Relaxed crystal structures

Lu2HfO5 (Pnma), relaxed in r2SCAN:
{"group": "Pnma", "cell": {"a": 7.445, "b": 3.663, "c": 15.462}, "sites": [["Lu", "4c", 0.0909, 0.25, 0.0899], ["Lu", "4c", 0.3643, 0.75, 0.2401], ["Hf", "4c", 0.1291, 0.25, 0.4282], ["O", "4c", 0.3115, 0.25, 0.3313], ["O", "4c", 0.3631, 0.25, 0.5061], ["O", "4c", 0.412, 0.25, 0.1566], ["O", "4c", 0.1039, 0.75, 0.182], ["O", "4c", 0.0994, 0.75, 0.4721]]}

Y2ZrO5 (Pnma), relaxed in r2SCAN:
{"group": "Pnma", "cell": {"a": 7.526, "b": 3.726, "c": 15.752}, "sites": [["Y", "4c", 0.0983, 0.25, 0.0883], ["Y", "4c", 0.3653, 0.75, 0.2413], ["Zr", "4c", 0.1292, 0.25, 0.4285], ["O", "4c", 0.3083, 0.25, 0.3315], ["O", "4c", 0.3623, 0.25, 0.5046], ["O", "4c", 0.4121, 0.25, 0.1557], ["O", "4c", 0.1053, 0.75, 0.1801], ["O", "4c", 0.1011, 0.75, 0.4721]]}
